Relaxed structures: P4/nmm LaSF(001) on Fm-3m PbS(100)

1 cell of LaSF(001) on 1 of PbS(100), with [010] along [011]; the film is strained by +4.1% and +4.1% in the plane and −4.6% along its normal. The learned potential PET-MAD placed the film on the substrate, for up to three pairs of terminations. DFT then relaxed up to 6 Å on each side of the interface, with the rest of the substrate held and the rest of the film rigid, and the same atoms of each slab alone.

The interface (6 F, 6 La, 8 Pb and 14 S atoms), relaxed in r2SCAN+rVV10:
34
Lattice="4.2033 0 0 0 4.2033 0 0 0 56" pbc="T T F"
S 0.006 0.008 7.413
Pb 2.106 2.104 7.367
S 2.107 2.099 10.144
Pb 0.003 4.201 10.188
S 0 0 13.297
Pb 2.102 2.102 13.297
Pb 0 0 16.269
S 2.102 2.102 16.269
S 0 0 19.241
Pb 2.102 2.102 19.241
Pb 0 0 22.213
S 2.102 2.102 22.213
Pb 2.094 2.111 25.139
S 0.006 4.196 25.053
Pb 4.189 0.018 28.156
S 2.078 2.133 28.487
S 4.179 0.028 30.862
La 2.078 2.13 31.5
F 2.08 0.029 33.038
F 4.184 2.128 33.038
La 4.184 0.028 34.551
S 2.083 2.13 35.312
S 4.185 0.029 37.404
La 2.084 2.131 38.158
F 2.083 0.029 39.667
F 4.185 2.129 39.664
La 4.186 0.029 41.172
S 2.083 2.13 41.927
S 4.185 0.029 44.019
La 2.083 2.129 44.773
F 2.084 0.028 46.291
F 4.185 2.126 46.289
La 4.184 0.026 47.815
S 2.076 2.136 48.641

The strained slab of P4/nmm LaSF(001) alone (6 F, 6 La and 6 S atoms), relaxed in r2SCAN+rVV10:
18
Lattice="4.2033 0 0 0 4.2033 0 0 0 32" pbc="T T F"
S 4.186 0.032 7.057
La 2.086 2.133 7.883
F 2.085 0.031 9.387
F 4.187 2.133 9.386
La 4.187 0.031 10.878
S 2.085 2.133 11.644
S 4.187 0.032 13.736
La 2.086 2.135 14.489
F 2.084 0.033 15.999
F 4.187 2.132 15.996
La 4.188 0.032 17.504
S 2.085 2.133 18.259
S 4.187 0.032 20.351
La 2.085 2.133 21.105
F 2.086 0.031 22.622
F 4.187 2.129 22.621
La 4.186 0.03 24.146
S 2.078 2.14 24.972
